Relaxed structures: Pnma PdSi(101) on R-3m KErS2(0001)

2 cells of PdSi(101) on 4 of KErS2(0001), with [010] along [1-100]; the film is strained by +1.0% and −4.3% in the plane and +0.8% along its normal. The learned potential PET-MAD placed the film on the substrate, for up to three pairs of terminations. DFT then relaxed up to 6 Å on each side of the interface, with the rest of the substrate held and the rest of the film rigid, and the same atoms of each slab alone.

The interface (12 Er, 12 K, 24 Pd, 24 S and 24 Si atoms), relaxed in r2SCAN+rVV10:
96
Lattice="-5.9693 -3.4464 0 3.9795 -6.8928 0 0 0 48" pbc="T T F"
K -0.023 -6.907 6.572
K -2.013 -3.461 6.572
S 1.986 -8.043 8.431
S -0.004 -4.596 8.431
S -1.989 -8.04 8.463
S -3.979 -4.593 8.463
Er 2.003 -5.739 9.928
Er 0.013 -2.292 9.928
Er -2.009 -5.755 9.966
Er -3.999 -2.308 9.966
S 0.013 -6.884 11.454
S 3.966 -6.9 11.456
S 1.976 -3.453 11.456
S -1.977 -3.437 11.454
K -1.99 -8.041 13.592
K -3.98 -4.595 13.592
K 0 -4.595 13.592
K -1.99 -1.149 13.592
S -1.99 -5.744 15.757
S 1.99 -5.744 15.757
S -3.98 -2.298 15.757
S 0 -2.298 15.757
Er 0 -6.893 17.225
Er -1.99 -3.446 17.225
Er 1.99 -3.446 17.225
Er 0 0 17.225
S -1.99 -8.041 18.694
S -3.98 -4.595 18.694
S 0 -4.595 18.694
S -1.99 -1.149 18.694
K -1.99 -5.744 20.858
K 1.99 -5.744 20.858
K -3.98 -2.298 20.858
K 0 -2.298 20.858
S -3.969 -6.888 23.002
S -0.011 -6.9 23
S -1.999 -3.452 23.002
S -5.961 -3.442 23.002
Er -2.008 -8.056 24.511
Er 2 -8.033 24.477
Er -3.995 -4.603 24.506
Er 0.015 -4.591 24.472
S 0.002 -9.183 25.935
S -1.984 -5.75 25.928
S 1.978 -5.75 25.923
S -0.002 -2.301 25.906
K -0.008 -6.879 27.949
K -1.97 -3.458 27.859
Pd -2.466 -5.996 30.748
Pd -2.002 -10.281 30.757
Pd 0.986 -8.581 30.81
Pd 0.482 -4.29 30.751
Si -3.667 -3.983 30.844
Si -0.663 -2.243 30.839
Si -1.338 -7.972 31.481
Si 1.629 -6.259 31.475
Si -3.809 -7.157 32.338
Si -0.828 -5.428 32.345
Si -5.484 -4.258 32.953
Si -2.489 -2.553 32.993
Pd -2.681 -9.115 33.294
Pd 0.309 -7.392 33.304
Pd -3.174 -4.836 33.264
Pd -0.17 -3.1 33.263
Pd -0.875 -5.35 34.846
Pd -4.322 -2.818 34.836
Pd -1.334 -1.094 34.836
Pd -3.857 -7.08 34.851
Si -1.52 -7.676 35.085
Si 1.462 -5.954 35.087
Si -3.184 -4.807 35.7
Si -0.199 -3.084 35.7
Si -5.625 -3.998 36.542
Si -2.64 -2.275 36.542
Si -3.31 -8.024 37.129
Si -0.326 -6.301 37.129
Pd -0.977 -8.615 37.389
Pd 2.007 -6.892 37.389
Pd -4.491 -5.987 37.398
Pd -1.506 -4.264 37.398
Pd -2.151 -6.584 38.901
Pd 0.833 -4.861 38.901
Pd -5.638 -3.987 38.966
Pd -2.653 -2.264 38.966
Si -3.33 -4.54 39.303
Si -0.345 -2.816 39.303
Si -1.028 -8.539 39.896
Si 1.957 -6.816 39.896
Si -3.489 -7.713 40.719
Si -0.504 -5.99 40.719
Pd -2.814 -5.437 41.449
Si -5.146 -4.842 41.367
Pd 0.17 -3.714 41.449
Si -2.161 -3.118 41.367
Pd -2.354 -9.692 41.466
Pd 0.631 -7.969 41.466

The strained slab of Pnma PdSi(101) alone (24 Pd and 24 Si atoms), relaxed in r2SCAN+rVV10:
48
Lattice="-5.9693 -3.4464 0 3.9795 -6.8928 0 0 0 24" pbc="T T F"
Pd -2.003 -10.309 6.655
Pd 0.989 -8.58 6.655
Pd -2.478 -6.022 6.656
Pd 0.502 -4.302 6.655
Si -3.657 -3.987 6.698
Si -0.672 -2.267 6.686
Si -1.338 -8.002 7.37
Si 1.645 -6.277 7.372
Si -3.804 -7.177 8.24
Si -0.819 -5.453 8.243
Si -5.477 -4.281 8.842
Si -2.491 -2.558 8.841
Pd -3.165 -4.842 9.146
Pd -0.178 -3.118 9.145
Pd -2.672 -9.134 9.193
Pd 0.311 -7.413 9.193
Pd -3.857 -7.09 10.735
Pd -0.872 -5.366 10.735
Pd -4.318 -2.833 10.723
Pd -1.333 -1.109 10.722
Si -1.519 -7.691 10.976
Si 1.466 -5.968 10.976
Si -3.182 -4.821 11.585
Si -0.197 -3.098 11.585
Si -5.623 -4.012 12.428
Si -2.638 -2.289 12.428
Si -3.308 -8.038 13.014
Si -0.323 -6.315 13.014
Pd -0.975 -8.629 13.274
Pd 2.009 -6.905 13.274
Pd -4.489 -6.001 13.284
Pd -1.504 -4.277 13.284
Pd -2.149 -6.598 14.787
Pd 0.835 -4.875 14.787
Pd -5.636 -4.001 14.851
Pd -2.651 -2.278 14.851
Si -3.328 -4.553 15.188
Si -0.343 -2.83 15.188
Si -1.026 -8.553 15.781
Si 1.959 -6.83 15.781
Si -3.486 -7.726 16.605
Si -0.502 -6.003 16.605
Pd -2.812 -5.451 17.335
Si -5.143 -4.855 17.252
Pd 0.172 -3.728 17.335
Si -2.159 -3.132 17.252
Pd -2.352 -9.706 17.351
Pd 0.633 -7.983 17.351
